Relaxed structures: Cu2HfVO4

Hydrostatic pressure was applied to Cu2HfVO4. The atoms and the lattice relaxed at each pressure.

Cu2HfVO4 (P4/mmm), at 4 GPa, spin-polarized, relaxed in PBEsol (VASP):
{"group": "P4/mmm", "cell": {"a": 4.298, "c": 4.259}, "sites": [["Cu", "2f", 0, 0.5, 0], ["Hf", "1b", 0, 0, 0.5], ["O", "1a", 0, 0, 0], ["O", "1c", 0.5, 0.5, 0], ["O", "2e", 0, 0.5, 0.5], ["V", "1d", 0.5, 0.5, 0.5]]}

Cu2HfVO4 (P4/mmm), at 8 GPa, spin-polarized, relaxed in PBEsol (VASP):
{"group": "P4/mmm", "cell": {"a": 4.273, "c": 4.239}, "sites": [["Cu", "2f", 0, 0.5, 0], ["Hf", "1b", 0, 0, 0.5], ["O", "1a", 0, 0, 0], ["O", "1c", 0.5, 0.5, 0], ["O", "2e", 0, 0.5, 0.5], ["V", "1d", 0.5, 0.5, 0.5]]}

Cu2HfVO4 (P4/mmm), at 16 GPa, spin-polarized, relaxed in PBEsol (VASP):
{"group": "P4/mmm", "cell": {"a": 4.229, "c": 4.201}, "sites": [["Cu", "2f", 0, 0.5, 0], ["Hf", "1b", 0, 0, 0.5], ["O", "1a", 0, 0, 0], ["O", "1c", 0.5, 0.5, 0], ["O", "2e", 0, 0.5, 0.5], ["V", "1d", 0.5, 0.5, 0.5]]}
